Relaxed point defects in AgAlO2 (R-3m)

Each is one defect in a periodic cell, named by the atoms that it adds and removes. Nearby atoms may have rearranged, and its site needn't be the most stable one. Unless it was free, the lattice is the bulk crystal's, which may come from another functional.

O in place of one Al atom (Ag18Al17O37, charge -1), loosely relaxed in r2SCAN:
72
Lattice="-2.8799 -6.6509 6.13 -7.1998 -0.8314 -6.13 0 -8.3136 -6.13" pbc="T T T"
O -7.202 -9.157 -10.161
Al -5.759 -9.984 -9.193
Al -7.198 -7.511 -9.199
O -7.222 -10.784 -8.264
O -7.155 -5.824 -8.265
O -5.766 -8.351 -8.23
O -2.866 -8.343 -8.234
Ag -8.648 -13.305 -6.167
Ag -7.209 -10.822 -6.188
Ag -4.337 -10.804 -6.119
Ag -8.63 -8.302 -6.121
Ag -5.772 -8.32 -6.116
Ag -2.875 -8.311 -6.14
Ag -7.187 -5.817 -6.149
Ag -4.322 -5.845 -6.139
Ag -5.757 -3.335 -6.087
O -7.202 -11.172 -4.202
O -8.664 -13.425 -4.056
O -8.798 -8.177 -4.089
O -5.598 -8.171 -4.084
O -7.205 -5.755 -4.052
O -5.734 -13.413 -4.043
O -4.383 -10.77 -3.997
O -1.472 -10.772 -4.037
O -2.832 -8.274 -4.043
O -4.278 -5.762 -4.012
O -1.423 -5.805 -4.017
O -5.751 -3.301 -4.01
O -2.837 -3.324 -3.976
Al -8.587 -11.748 -3.201
Al -5.817 -11.735 -3.191
Al -4.323 -9.056 -3.187
Al -7.198 -14.199 -3.075
Al -2.921 -11.608 -3.065
Al -1.451 -9.129 -3.079
Al -8.616 -6.645 -3.07
Al -5.788 -6.64 -3.069
Al -2.876 -6.624 -3.062
Al -7.212 -4.14 -3.067
Al -1.393 -4.154 -3.045
Al -4.3 -4.144 -3.045
Al -2.855 -1.673 -3.049
O -7.197 -9.389 -2.418
O -7.205 -12.564 -2.143
O -4.373 -12.45 -2.12
O -8.48 -10.124 -2.079
O -5.968 -10.129 -2.055
O -2.956 -9.931 -2.139
O -4.315 -7.474 -2.106
O -1.435 -7.476 -2.109
O -2.841 -4.976 -2.085
O -8.693 -4.892 -2.133
O -5.729 -4.907 -2.125
O -4.295 -2.488 -2.094
O -1.351 -2.487 -2.113
O -7.204 -7.077 -1.987
Ag -4.325 -12.462 -0.007
Ag -2.874 -9.955 -0.02
Ag -10.071 -7.481 -0.006
Ag -7.199 -7.454 0.012
Ag -4.323 -7.479 -0.01
Ag -5.758 -4.995 -0.027
Ag -2.875 -4.984 0.027
Ag -1.434 -2.485 -0.009
Ag -5.759 -9.985 0.066
O -2.826 -9.97 2.115
O -7.193 -7.533 2.114
O -4.348 -7.499 2.101
O -2.915 -4.937 2.126
Al -2.846 -8.261 2.953
Al -4.306 -5.832 3.063
O -2.881 -6.656 4.028

O in place of one Al atom (Ag18Al17O37, charge -3), loosely relaxed in r2SCAN:
72
Lattice="-2.8799 -6.6509 6.13 -7.1998 -0.8314 -6.13 0 -8.3136 -6.13" pbc="T T T"
O -7.177 -9.156 -10.16
Al -7.205 -7.497 -9.22
Al -5.759 -9.965 -9.149
O -7.221 -5.861 -8.309
O -7.212 -10.776 -8.224
O -5.763 -8.315 -8.23
O -2.873 -8.324 -8.24
Ag -8.627 -13.302 -6.175
Ag -8.618 -8.297 -6.167
Ag -7.153 -5.776 -6.19
Ag -7.193 -10.789 -6.131
Ag -4.292 -10.8 -6.133
Ag -5.747 -8.297 -6.117
Ag -2.865 -8.307 -6.141
Ag -4.317 -5.791 -6.138
Ag -5.635 -3.242 -5.855
O -8.826 -8.193 -4.151
O -8.651 -13.379 -4.054
O -7.18 -11.056 -4.125
O -4.284 -10.819 -4.068
O -1.393 -10.795 -4.071
O -2.822 -8.301 -4.051
O -5.553 -8.192 -4.104
O -7.168 -5.77 -4.072
O -1.45 -5.835 -4.061
O -5.739 -13.348 -4.012
O -4.291 -5.77 -4.01
O -2.912 -3.324 -4.028
O -5.769 -3.319 -3.88
Al -8.606 -11.687 -3.212
Al -7.182 -14.141 -3.069
Al -5.775 -11.584 -3.07
Al -2.872 -11.63 -3.107
Al -4.36 -9.14 -3.093
Al -1.425 -9.144 -3.105
Al -8.583 -6.707 -3.096
Al -5.765 -6.686 -3.085
Al -2.877 -6.655 -3.095
Al -1.439 -4.16 -3.108
Al -2.888 -1.664 -3.077
Al -7.198 -4.171 -3.035
Al -4.306 -4.16 -3.022
O -8.996 -10.193 -2.264
O -2.813 -9.965 -2.184
O -1.478 -2.5 -2.171
O -7.214 -12.497 -2.125
O -4.288 -12.508 -2.141
O -4.269 -7.467 -2.12
O -1.423 -7.48 -2.139
O -2.85 -4.986 -2.116
O -8.659 -4.933 -2.15
O -5.714 -4.941 -2.08
O -4.298 -2.474 -2.086
O -5.459 -10.116 -2.044
O -7.163 -7.129 -2.041
O -7.951 -9.477 -1.565
Ag -2.875 -9.978 -0.102
Ag -1.372 -2.485 -0.061
Ag -4.31 -12.474 -0.044
Ag -5.715 -9.975 -0.023
Ag -10.041 -7.495 -0.043
Ag -4.311 -7.471 -0.033
Ag -7.159 -7.423 -0.016
Ag -5.741 -4.974 0.017
Ag -2.843 -4.981 -0.006
O -2.943 -10.027 1.988
O -7.209 -7.499 2.125
O -4.376 -7.48 2.074
O -2.875 -4.956 2.083
Al -2.888 -8.28 2.907
Al -4.3 -5.812 3.044
O -2.89 -6.661 3.976

O in place of one Al atom (Ag18Al17O37, charge -2, atomic moments summing to 0.9 μB), loosely relaxed in r2SCAN:
72
Lattice="-2.8799 -6.6509 6.13 -7.1998 -0.8314 -6.13 0 -8.3136 -6.13" pbc="T T T"
O -7.196 -9.148 -10.165
Al -5.766 -9.977 -9.205
Al -7.206 -7.49 -9.211
O -7.207 -10.796 -8.257
O -7.224 -5.866 -8.272
O -5.77 -8.33 -8.243
O -2.894 -8.315 -8.243
Ag -8.645 -13.294 -6.155
Ag -4.33 -10.809 -6.153
Ag -7.202 -5.821 -6.166
Ag -7.208 -10.804 -6.146
Ag -8.638 -8.312 -6.126
Ag -5.77 -8.314 -6.137
Ag -2.881 -8.308 -6.146
Ag -4.329 -5.824 -6.137
Ag -5.783 -3.333 -6.13
O -7.202 -11.048 -4.122
O -4.316 -10.805 -4.061
O -1.434 -10.789 -4.05
O -8.822 -8.206 -4.098
O -5.561 -8.189 -4.115
O -7.201 -5.784 -4.064
O -8.661 -13.353 -4.033
O -5.75 -13.371 -4.048
O -2.819 -8.29 -4.047
O -4.291 -5.776 -4.022
O -1.45 -5.822 -4.04
O -5.754 -3.304 -4.033
O -2.884 -3.33 -3.974
Al -5.794 -11.684 -3.187
Al -4.306 -9.094 -3.186
Al -7.214 -14.144 -3.076
Al -8.62 -11.616 -3.108
Al -2.888 -11.629 -3.089
Al -1.433 -9.14 -3.081
Al -8.624 -6.685 -3.101
Al -5.783 -6.676 -3.099
Al -2.879 -6.638 -3.071
Al -7.204 -4.157 -3.083
Al -4.321 -4.151 -3.061
Al -1.429 -4.156 -3.058
Al -2.884 -1.662 -3.057
O -4.341 -12.468 -2.15
O -2.887 -9.956 -2.162
O -7.195 -12.491 -2.12
O -5.55 -10.103 -2.077
O -4.307 -7.479 -2.117
O -1.437 -7.488 -2.116
O -2.874 -4.992 -2.098
O -8.67 -4.928 -2.142
O -5.741 -4.933 -2.138
O -4.335 -2.484 -2.112
O -1.479 -2.492 -2.119
O -8.912 -10.145 -2.031
O -6.827 -9.363 -1.962
O -7.204 -7.143 -2.02
Ag -4.327 -12.469 -0.033
Ag -2.88 -9.967 -0.043
Ag -7.207 -7.463 0.006
Ag -4.318 -7.482 -0.005
Ag -5.768 -4.995 -0.034
Ag -2.878 -4.993 0.007
Ag -1.441 -2.49 -0.024
Ag -5.744 -9.99 0.098
O -2.907 -9.995 2.066
O -7.208 -7.5 2.111
O -4.36 -7.497 2.11
O -2.9 -4.955 2.103
Al -2.832 -8.31 3.027
Al -4.314 -5.832 3.049
O -2.902 -6.637 4.018
Ag -2.877 -6.647 6.114

Ag in place of one O atom (Ag19Al18O35, charge +1), loosely relaxed in r2SCAN:
72
Lattice="-2.8799 -6.6509 6.13 -7.1998 -0.8314 -6.13 0 -8.3136 -6.13" pbc="T T T"
Ag -7.131 -9.834 -10.872
Al -7.191 -7.397 -9.156
Al -5.586 -10.07 -8.948
O -5.813 -8.369 -8.267
O -7.195 -10.777 -8.246
O -2.861 -8.349 -8.248
O -7.196 -5.81 -8.2
Ag -8.621 -8.328 -6.188
Ag -8.509 -13.108 -6.086
Ag -7.14 -10.747 -6.092
Ag -5.722 -8.319 -6.117
Ag -2.782 -8.317 -6.111
Ag -4.352 -5.856 -6.114
Ag -7.202 -5.837 -6.112
Ag -5.741 -3.39 -6.145
Ag -4.276 -10.827 -6.042
O -8.594 -8.378 -4.1
O -8.625 -13.313 -3.971
O -5.773 -13.332 -4.03
O -7.181 -10.85 -3.992
O -4.33 -10.831 -3.969
O -1.451 -10.838 -3.956
O -2.903 -8.38 -3.968
O -5.759 -8.345 -4.006
O -4.322 -5.864 -4.015
O -7.191 -5.842 -4.025
O -1.438 -5.824 -3.99
O -2.894 -3.364 -3.997
O -5.739 -3.373 -3.944
O -4.316 -0.897 -3.947
Al -8.631 -6.701 -3.159
Al -7.186 -14.17 -3.059
Al -7.203 -9.172 -3.062
Al -2.878 -6.693 -3.091
Al -2.838 -1.698 -3.062
Al -8.618 -11.652 -3.034
Al -5.765 -11.677 -3.032
Al -2.908 -11.701 -3.046
Al -4.366 -9.178 -3.039
Al -5.766 -6.694 -3.048
Al -7.202 -4.218 -3.034
Al -4.293 -4.231 -3.04
Al -1.443 -4.172 -3.045
Al -1.601 -9.243 -2.88
O -1.368 -7.548 -2.188
O -7.193 -12.516 -2.078
O -4.324 -12.534 -2.115
O -8.641 -9.991 -2.126
O -5.782 -10 -2.077
O -7.223 -7.507 -2.127
O -4.314 -7.509 -2.108
O -8.653 -5.03 -2.107
O -5.761 -5.031 -2.09
O -2.867 -5.049 -2.106
O -1.416 -2.514 -2.129
O -2.956 -10.049 -2.022
O -4.228 -2.584 -2.006
Ag -2.941 -14.219 -0.484
Ag -4.497 -12.24 0.034
Ag -5.833 -9.874 0.028
Ag -7.349 -7.463 0.02
Ag -4.359 -7.486 -0.037
Ag -5.739 -5.013 0.004
Ag -2.874 -5.014 -0.028
Ag -1.446 -2.527 -0.014
Ag -2.9 -9.95 0.058
O -4.357 -7.546 2.031
O -2.879 -4.973 2.049
O -2.869 -10.023 2.126
Al -2.868 -8.355 3.001
Al -4.332 -5.871 2.967
O -2.877 -6.706 3.776

Ag in place of one O atom (Ag19Al18O35, charge +3), loosely relaxed in r2SCAN:
72
Lattice="-2.8799 -6.6509 6.13 -7.1998 -0.8314 -6.13 0 -8.3136 -6.13" pbc="T T T"
Ag -7.179 -9.966 -11.017
Al -7.192 -7.333 -9.025
Al -5.576 -10.087 -8.921
O -7.196 -10.75 -8.27
O -5.834 -8.38 -8.279
O -2.889 -8.364 -8.255
O -7.197 -5.763 -8.164
Ag -8.621 -8.329 -6.172
Ag -5.699 -3.433 -6.169
Ag -7.124 -10.711 -6.103
Ag -5.717 -8.312 -6.116
Ag -2.759 -8.347 -6.124
Ag -4.343 -5.878 -6.127
Ag -7.201 -5.837 -6.079
Ag -8.47 -13.05 -6.047
Ag -4.284 -10.838 -6.043
O -8.608 -8.365 -4.085
O -8.672 -13.344 -3.964
O -5.786 -13.338 -4.035
O -7.189 -10.852 -4.007
O -4.327 -10.839 -3.969
O -1.431 -10.795 -3.966
O -2.832 -8.39 -3.988
O -5.757 -8.339 -4.01
O -4.31 -5.862 -4.031
O -1.394 -5.86 -3.983
O -7.194 -5.831 -4.008
O -2.894 -3.366 -4.013
O -5.761 -3.321 -3.969
O -4.385 -0.9 -3.976
Al -8.63 -6.702 -3.155
Al -7.199 -14.169 -3.068
Al -7.204 -9.168 -3.064
Al -5.759 -6.688 -3.052
Al -2.871 -6.696 -3.098
Al -2.839 -1.704 -3.074
Al -5.777 -11.679 -3.038
Al -2.927 -11.706 -3.035
Al -8.618 -11.63 -3.04
Al -4.377 -9.186 -3.047
Al -7.198 -4.212 -3.034
Al -4.278 -4.235 -3.05
Al -1.446 -4.156 -3.047
Al -1.62 -9.261 -2.816
O -1.35 -7.557 -2.189
O -7.217 -12.524 -2.091
O -4.344 -12.539 -2.09
O -8.638 -9.984 -2.129
O -5.792 -10.003 -2.084
O -7.223 -7.495 -2.111
O -4.294 -7.517 -2.126
O -2.849 -5.058 -2.115
O -8.654 -4.995 -2.084
O -5.747 -5.006 -2.106
O -1.426 -2.511 -2.13
O -2.979 -10.059 -2.014
O -4.216 -2.591 -2.011
Ag -2.856 -14.054 -0.523
Ag -5.817 -9.887 0.013
Ag -7.329 -7.463 0.016
Ag -4.35 -7.495 -0.042
Ag -5.722 -5.008 -0.004
Ag -2.88 -5.045 -0.019
Ag -1.493 -2.605 -0.034
Ag -4.502 -12.261 0.061
Ag -2.912 -9.952 0.065
O -4.357 -7.539 2.037
O -2.873 -10.029 2.123
O -2.88 -4.982 2.078
Al -2.871 -8.361 3.01
Al -4.349 -5.875 2.972
O -2.891 -6.722 3.83

Ag in place of one O atom (Ag19Al18O35, charge -1), loosely relaxed in r2SCAN:
72
Lattice="-2.8799 -6.6509 6.13 -7.1998 -0.8314 -6.13 0 -8.3136 -6.13" pbc="T T T"
Ag -7.132 -9.412 -10.996
Al -5.657 -10.064 -9.066
Al -7.175 -7.42 -9.07
O -7.18 -10.813 -8.251
O -2.854 -8.351 -8.288
O -5.783 -8.383 -8.246
O -7.15 -5.793 -8.135
Ag -8.576 -13.145 -6.069
Ag -7.146 -10.793 -6.1
Ag -4.283 -10.791 -6.094
Ag -8.604 -8.337 -6.134
Ag -5.719 -8.319 -6.105
Ag -2.864 -8.251 -6.097
Ag -7.206 -5.804 -6.074
Ag -4.399 -5.819 -6.114
Ag -5.805 -3.292 -6.119
O -5.777 -13.342 -4.065
O -8.568 -8.388 -4.068
O -1.444 -10.853 -3.982
O -7.173 -10.842 -3.979
O -4.31 -10.813 -4.005
O -5.734 -8.33 -3.989
O -7.172 -5.858 -4.011
O -4.292 -5.864 -3.984
O -5.726 -3.395 -3.98
O -2.863 -3.368 -3.971
O -8.628 -13.31 -3.925
O -2.879 -8.359 -3.93
O -1.404 -5.84 -3.81
Al -7.177 -14.169 -3.063
Al -5.739 -11.677 -3.052
Al -2.887 -11.695 -3.081
Al -7.171 -9.176 -3.054
Al -8.612 -6.708 -3.126
Al -7.191 -4.207 -3.056
Al -2.848 -1.7 -3.06
Al -8.594 -11.654 -3.016
Al -4.325 -9.181 -3.037
Al -5.74 -6.687 -3.044
Al -2.853 -6.692 -3.03
Al -4.289 -4.216 -3.048
Al -1.422 -4.174 -2.988
Al -1.517 -9.241 -2.934
O -4.304 -12.541 -2.239
O -7.161 -12.512 -2.097
O -2.908 -10.051 -2.06
O -8.612 -9.986 -2.096
O -5.751 -9.997 -2.105
O -1.369 -7.579 -2.092
O -7.198 -7.507 -2.116
O -4.302 -7.506 -2.084
O -8.636 -5.04 -2.138
O -5.752 -5.026 -2.113
O -2.888 -5.016 -2.062
O -4.267 -2.554 -2.072
O -1.413 -2.502 -2.101
Ag -3.332 -13.887 -0.665
Ag -5.917 -9.717 0.018
Ag -4.33 -7.456 -0.022
Ag -7.399 -7.376 0.004
Ag -5.76 -4.986 -0.023
Ag -2.862 -4.968 -0.015
Ag -1.424 -2.404 0.014
Ag -2.88 -9.94 0.051
Ag -4.666 -11.969 0.224
O -4.331 -7.56 2.041
O -2.84 -5.011 2.032
O -7.184 -7.531 2.141
O -2.852 -10.024 2.165
Al -4.318 -5.876 2.915
Al -2.847 -8.365 3.034
O -2.845 -6.73 3.801

Ag in place of one O atom (Ag19Al18O35, charge +2, atomic moments summing to 0.8 μB), loosely relaxed in r2SCAN:
72
Lattice="-2.8799 -6.6509 6.13 -7.1998 -0.8314 -6.13 0 -8.3136 -6.13" pbc="T T T"
Ag -7.148 -9.926 -10.936
Al -7.191 -7.356 -9.083
Al -5.579 -10.079 -8.935
O -7.195 -10.762 -8.261
O -5.826 -8.375 -8.277
O -2.876 -8.356 -8.252
O -7.196 -5.784 -8.179
Ag -8.619 -8.328 -6.181
Ag -5.716 -3.419 -6.161
Ag -8.498 -13.087 -6.07
Ag -7.135 -10.732 -6.1
Ag -5.721 -8.318 -6.119
Ag -2.773 -8.333 -6.118
Ag -4.347 -5.872 -6.122
Ag -7.202 -5.839 -6.093
Ag -4.282 -10.834 -6.042
O -8.601 -8.37 -4.093
O -8.65 -13.328 -3.967
O -5.779 -13.335 -4.033
O -7.184 -10.851 -4.002
O -4.327 -10.835 -3.969
O -1.441 -10.817 -3.961
O -2.869 -8.387 -3.976
O -5.756 -8.341 -4.01
O -4.315 -5.862 -4.023
O -7.191 -5.836 -4.015
O -1.413 -5.841 -3.983
O -5.747 -3.35 -3.957
O -2.893 -3.365 -4.005
O -4.349 -0.901 -3.96
Al -8.63 -6.7 -3.152
Al -7.192 -14.169 -3.066
Al -7.202 -9.169 -3.065
Al -5.761 -6.691 -3.05
Al -2.874 -6.693 -3.096
Al -2.839 -1.7 -3.068
Al -5.77 -11.678 -3.036
Al -2.917 -11.704 -3.04
Al -8.617 -11.639 -3.039
Al -4.371 -9.181 -3.045
Al -7.199 -4.217 -3.032
Al -4.285 -4.233 -3.045
Al -1.444 -4.162 -3.046
Al -1.611 -9.252 -2.847
O -1.356 -7.552 -2.192
O -7.206 -12.519 -2.086
O -4.334 -12.535 -2.104
O -8.637 -9.986 -2.13
O -5.786 -10.001 -2.082
O -7.221 -7.502 -2.121
O -4.303 -7.513 -2.117
O -2.858 -5.053 -2.11
O -8.653 -5.012 -2.095
O -5.753 -5.019 -2.097
O -1.421 -2.511 -2.13
O -2.966 -10.053 -2.018
O -4.223 -2.587 -2.007
Ag -2.923 -14.136 -0.489
Ag -4.499 -12.243 0.047
Ag -5.825 -9.873 0.02
Ag -7.343 -7.461 0.016
Ag -4.352 -7.488 -0.039
Ag -5.734 -5.011 0.001
Ag -2.878 -5.03 -0.022
Ag -1.472 -2.569 -0.025
Ag -2.904 -9.949 0.062
O -4.357 -7.541 2.036
O -2.871 -10.024 2.124
O -2.879 -4.977 2.063
Al -2.869 -8.357 3.006
Al -4.34 -5.871 2.97
O -2.882 -6.712 3.802

Ag in place of one Al atom (Ag19Al17O36, charge -2), loosely relaxed in r2SCAN:
72
Lattice="-2.8799 -6.6509 6.13 -7.1998 -0.8314 -6.13 0 -8.3136 -6.13" pbc="T T T"
O -7.187 -9.155 -10.162
Al -5.758 -9.978 -9.196
Al -7.208 -7.505 -9.205
O -7.187 -10.793 -8.256
O -7.242 -5.885 -8.261
O -5.772 -8.339 -8.235
O -2.899 -8.329 -8.213
Ag -7.2 -10.831 -6.152
Ag -7.199 -5.825 -6.153
Ag -8.636 -13.303 -6.139
Ag -4.324 -10.81 -6.128
Ag -5.743 -8.307 -6.139
Ag -2.879 -8.315 -6.111
Ag -4.318 -5.818 -6.11
Ag -5.775 -3.338 -6.123
O -7.201 -11.172 -4.126
O -8.944 -8.141 -4.131
O -5.446 -8.124 -4.119
O -8.668 -13.378 -4.016
O -5.74 -13.373 -4.001
O -4.304 -10.811 -4.037
O -1.417 -10.795 -4.05
O -2.809 -8.302 -4.013
O -7.187 -5.786 -4.046
O -4.274 -5.757 -4.001
O -1.449 -5.828 -4.035
O -5.744 -3.302 -4.028
O -2.894 -3.319 -4.016
Al -7.205 -14.146 -3.058
Al -8.66 -11.682 -3.072
Al -5.747 -11.673 -3.059
Al -2.88 -11.623 -3.072
Ag -7.198 -9.146 -3.06
Al -4.285 -9.137 -3.062
Al -1.416 -9.146 -3.08
Al -8.649 -6.62 -3.074
Al -5.736 -6.611 -3.061
Al -2.871 -6.646 -3.064
Al -1.446 -4.165 -3.069
Al -7.191 -4.146 -3.075
Al -4.307 -4.137 -3.058
Al -2.901 -1.664 -3.053
O -7.209 -12.507 -2.086
O -4.293 -12.523 -2.115
O -2.81 -9.967 -2.133
O -4.288 -7.461 -2.084
O -1.422 -7.491 -2.116
O -2.868 -4.983 -2.097
O -8.656 -4.919 -2.132
O -5.727 -4.913 -2.117
O -4.329 -2.487 -2.101
O -1.508 -2.509 -2.121
O -8.956 -10.17 -2.013
O -5.449 -10.152 -2.001
O -7.194 -7.118 -2.006
Ag -4.318 -12.475 -0.015
Ag -5.743 -9.985 0.019
Ag -2.875 -9.979 -0.026
Ag -10.073 -7.484 -0.005
Ag -7.197 -7.462 0.018
Ag -4.322 -7.483 0.022
Ag -1.453 -7.477 -0.022
Ag -5.759 -4.99 0.006
Ag -2.879 -4.988 0.013
Ag -1.44 -2.497 -0.022
O -2.908 -10.001 2.081
O -7.21 -7.499 2.122
O -4.387 -7.495 2.129
O -2.904 -4.94 2.112
Al -2.912 -8.324 3.057
Al -4.316 -5.84 3.069
O -2.892 -6.651 4.034

Ag in place of one Al atom (Ag19Al17O36, charge -1, atomic moments summing to 1 μB), relaxed in r2SCAN:
72
Lattice="-2.8799 -6.6509 6.13 -7.1998 -0.8314 -6.13 0 -8.3136 -6.13" pbc="T T T"
O -7.197 -9.154 -10.158
Al -5.758 -9.977 -9.196
Al -7.209 -7.508 -9.197
O -7.196 -10.789 -8.259
O -7.224 -5.865 -8.256
O -5.768 -8.339 -8.227
O -2.882 -8.335 -8.216
Ag -7.2 -10.84 -6.172
Ag -8.643 -13.304 -6.135
Ag -4.322 -10.81 -6.136
Ag -5.755 -8.313 -6.131
Ag -2.878 -8.316 -6.117
Ag -7.198 -5.821 -6.143
Ag -4.319 -5.821 -6.119
Ag -5.765 -3.331 -6.131
Ag -7.195 -0.833 -6.128
O -7.201 -11.183 -4.152
O -8.824 -8.188 -4.068
O -5.561 -8.168 -4.064
O -8.667 -13.391 -4.018
O -5.733 -13.387 -4.01
O -4.312 -10.809 -4.041
O -1.434 -10.79 -4.047
O -2.846 -8.3 -4.016
O -7.192 -5.781 -4.035
O -4.292 -5.777 -4.006
O -1.447 -5.828 -4.031
O -5.748 -3.302 -4.035
O -2.88 -3.322 -4.022
Al -7.2 -14.16 -3.056
Al -8.65 -11.708 -3.102
Al -5.753 -11.7 -3.096
Al -2.886 -11.622 -3.076
Ag -7.198 -9.147 -3.066
Al -4.286 -9.134 -3.065
Al -1.429 -9.141 -3.079
Al -2.876 -6.641 -3.061
Al -1.44 -4.169 -3.071
Al -7.196 -4.133 -3.077
Al -4.306 -4.134 -3.065
Al -2.888 -1.669 -3.055
Al -8.643 -6.593 -3.036
Al -5.746 -6.585 -3.031
O -7.204 -12.512 -2.097
O -4.305 -12.498 -2.118
O -8.835 -10.124 -2.068
O -5.572 -10.105 -2.065
O -2.849 -9.962 -2.128
O -4.302 -7.463 -2.086
O -1.435 -7.488 -2.111
O -2.87 -4.982 -2.101
O -8.663 -4.906 -2.123
O -5.729 -4.901 -2.115
O -4.32 -2.488 -2.105
O -1.471 -2.511 -2.116
O -7.195 -7.11 -1.981
Ag -4.321 -12.475 -0.012
Ag -5.754 -9.982 0.006
Ag -2.876 -9.979 -0.021
Ag -7.197 -7.455 0.039
Ag -4.321 -7.484 0.018
Ag -1.443 -7.48 -0.009
Ag -5.753 -4.99 0.003
Ag -2.876 -4.987 0.01
Ag -1.441 -2.495 -0.016
O -2.894 -9.999 2.082
O -7.201 -7.504 2.126
O -4.347 -7.499 2.125
O -2.891 -4.964 2.116
Al -2.911 -8.328 3.062
Al -4.311 -5.84 3.074
O -2.884 -6.653 4.038

Al in place of one O atom (Ag18Al19O35, charge +1), relaxed in r2SCAN:
72
Lattice="-2.8799 -6.6509 6.13 -7.1998 -0.8314 -6.13 0 -8.3136 -6.13" pbc="T T T"
Ag -7.223 -9.121 -12.102
Al -7.235 -7.338 -9.179
Al -5.678 -10.016 -8.582
O -7.217 -5.752 -8.251
O -7.29 -10.72 -8.205
O -5.89 -8.264 -8.207
O -2.909 -8.294 -8.185
Ag -5.846 -3.59 -6.446
Ag -7.261 -5.846 -6.156
Ag -8.678 -13.354 -6.132
Ag -7.283 -10.822 -6.114
Ag -5.777 -8.283 -6.118
Ag -2.853 -8.292 -6.091
Ag -4.312 -5.817 -6.12
Ag -4.277 -10.795 -5.939
Al -5.288 -1.899 -4.918
O -8.702 -8.272 -4.198
O -7.179 -10.846 -4.073
O -5.73 -8.313 -4.077
O -7.194 -5.698 -4.092
O -8.657 -13.316 -4.002
O -5.797 -13.319 -3.978
O -1.455 -10.771 -3.966
O -2.933 -8.33 -3.996
O -4.334 -5.779 -4.013
O -1.476 -5.773 -4.015
O -4.333 -10.812 -3.928
O -2.95 -3.294 -3.886
O -5.718 -3.18 -3.758
O -4.424 -0.923 -3.723
Al -8.661 -11.599 -3.152
Al -7.225 -9.126 -3.203
Al -8.693 -6.632 -3.157
Al -5.783 -6.623 -3.153
Al -2.906 -6.651 -3.096
Al -1.475 -4.113 -3.054
Al -7.219 -14.101 -3.014
Al -2.917 -11.652 -3.014
Al -5.787 -11.631 -3.021
Al -1.586 -9.19 -3.02
Al -4.386 -9.139 -3.027
Al -7.236 -4.14 -3.041
Al -4.296 -4.193 -2.94
Al -2.836 -1.663 -2.938
O -8.663 -9.929 -2.373
O -7.244 -7.453 -2.402
O -1.377 -7.517 -2.265
O -4.352 -12.476 -2.077
O -7.25 -12.445 -2.098
O -5.824 -9.952 -2.147
O -2.942 -9.975 -2.065
O -4.349 -7.462 -2.122
O -8.652 -4.979 -2.116
O -5.798 -4.984 -2.084
O -2.866 -5.039 -2.069
O -1.399 -2.475 -2.08
O -4.237 -2.553 -1.841
Ag -6.988 -7.271 -0.349
Ag -1.472 -7.5 -0.139
Ag -4.344 -12.459 0.013
Ag -2.985 -9.99 0.001
Ag -5.934 -9.871 0.028
Ag -4.317 -7.464 0.003
Ag -2.888 -4.981 0.018
Ag -5.749 -4.915 0.046
Ag -1.408 -2.444 0.037
O -2.963 -9.989 2.052
O -4.402 -7.475 2.115
O -2.923 -4.937 2.1
Al -2.904 -8.264 2.981
Al -4.334 -5.817 3.094
O -2.884 -6.638 3.947

Al in place of one O atom (Ag18Al19O35, charge +3), loosely relaxed in r2SCAN:
72
Lattice="-2.8799 -6.6509 6.13 -7.1998 -0.8314 -6.13 0 -8.3136 -6.13" pbc="T T T"
Al -7.228 -7.302 -9.144
O -5.828 -8.294 -8.269
O -2.94 -8.32 -8.271
O -7.271 -10.783 -8.242
O -7.221 -5.745 -8.217
Al -5.764 -9.992 -7.876
Ag -5.752 -3.428 -6.264
Ag -2.892 -8.307 -6.152
Ag -4.302 -5.809 -6.15
Ag -8.683 -13.34 -6.148
Ag -5.779 -8.192 -6.056
Ag -7.243 -5.793 -6.133
Ag -7.336 -10.874 -6.043
Ag -4.218 -10.851 -5.991
Al -5.833 -1.607 -4.474
O -8.647 -8.303 -4.1
O -7.209 -5.799 -4.061
O -4.333 -5.815 -4.053
O -5.762 -3.328 -4.073
O -8.669 -13.314 -4.012
O -5.778 -13.279 -4.044
O -7.199 -10.808 -3.998
O -4.341 -10.794 -3.955
O -1.442 -10.766 -4.007
O -5.762 -8.315 -4.005
O -2.898 -8.332 -4.033
O -1.439 -5.799 -4.037
O -2.931 -3.297 -4.009
Al -7.189 -14.093 -3.107
Al -8.653 -11.596 -3.072
Al -7.224 -9.123 -3.093
Al -8.673 -6.645 -3.128
Al -5.77 -6.635 -3.092
Al -2.892 -6.647 -3.127
Al -7.234 -4.185 -3.101
Al -4.313 -4.181 -3.08
Al -1.469 -4.106 -3.07
Al -2.861 -1.644 -3.085
Al -2.919 -11.664 -3.039
Al -5.779 -11.633 -3.027
Al -1.613 -9.214 -3.005
Al -4.373 -9.138 -3.029
O -1.331 -7.545 -2.263
O -8.664 -9.935 -2.182
O -7.223 -7.453 -2.193
O -7.236 -12.475 -2.112
O -4.35 -12.496 -2.103
O -5.804 -9.96 -2.084
O -2.946 -9.993 -2.06
O -4.308 -7.459 -2.128
O -8.657 -4.979 -2.134
O -2.876 -5.004 -2.135
O -5.776 -4.938 -2.142
O -1.454 -2.46 -2.125
O -4.275 -2.522 -2.016
Ag -1.443 -7.496 -0.084
Ag -7.087 -7.408 -0.145
Ag -2.919 -14.943 -0.05
Ag -4.338 -12.47 -0.009
Ag -5.783 -9.952 0.012
Ag -2.95 -9.984 0.025
Ag -4.297 -7.463 -0.032
Ag -2.872 -4.999 -0.034
Ag -5.753 -4.948 -0.022
Ag -1.415 -2.458 -0.011
O -7.185 -7.464 2.041
O -2.905 -9.97 2.095
O -4.356 -7.472 2.058
O -2.902 -4.947 2.061
Al -2.898 -8.279 3.009
Al -4.336 -5.813 3.017
O -2.908 -6.63 3.931
